Relaxed point defects in AgWO3 (Pm-3m)

Each is one defect in a periodic cell, named by the atoms that it adds and removes. Nearby atoms may have rearranged, and its site needn't be the most stable one. Unless it was free, the lattice is the bulk crystal's, which may come from another functional.

One O vacancy (Ag12O35W12), relaxed in r2SCAN:
59
Lattice="3.8959 7.7919 3.8959 3.8959 3.8959 -7.7919 -7.7919 3.8959 3.8959" pbc="T T T"
Ag 3.911 4.373 -7.314
W 1.771 5.841 -5.847
Ag 3.881 7.315 -4.373
O -1.948 5.843 -3.877
O 1.774 5.834 -3.883
Ag 0 7.792 -3.896
O 5.844 9.74 -3.896
O 3.893 5.84 -2.07
W 2.014 9.722 -1.969
O 3.919 9.662 -1.995
W 5.843 9.727 -1.963
O 5.684 11.671 -1.956
O 1.948 3.896 -1.948
W -1.914 5.833 -1.927
O 0.01 5.777 -1.874
W 1.924 5.827 -1.932
O -3.894 5.951 -1.93
O -1.775 7.779 -1.945
O 1.944 7.773 -1.949
W -1.771 9.743 -1.945
O 0.098 9.737 -1.926
O -1.788 11.705 -1.94
O 1.948 11.688 -1.948
O 0.003 1.952 -1.826
Ag -3.903 8.265 -0.478
O -1.948 5.844 0
O 2.004 5.846 0.01
Ag 0.035 7.743 0.032
Ag 3.896 7.792 0
O -1.817 9.74 0.002
O 2.033 9.733 0.002
O 5.788 9.738 -0.01
Ag 3.869 11.645 0.042
Ag 0.038 11.734 0.028
Ag 0.007 3.423 0.478
O -5.84 3.915 1.949
O -2.12 3.908 1.945
O -0.002 5.736 1.93
W -5.82 5.861 1.932
O -3.906 5.911 1.874
W -1.982 5.854 1.927
O -1.912 7.795 1.948
O 1.894 7.796 1.949
O 0 9.74 1.948
W 1.932 9.741 1.945
O -1.894 11.683 1.947
O 1.912 11.684 1.948
W 1.949 5.857 1.963
W -1.932 9.739 1.951
O -1.948 5.845 3.877
O -5.67 5.854 3.883
Ag -0.038 7.745 3.868
Ag -3.869 7.835 3.854
O -2.033 9.746 3.894
O 1.817 9.74 3.894
Ag -0.035 11.737 3.864
O -0.098 9.743 5.822
O -3.919 9.817 5.891
W -2.014 9.758 5.865
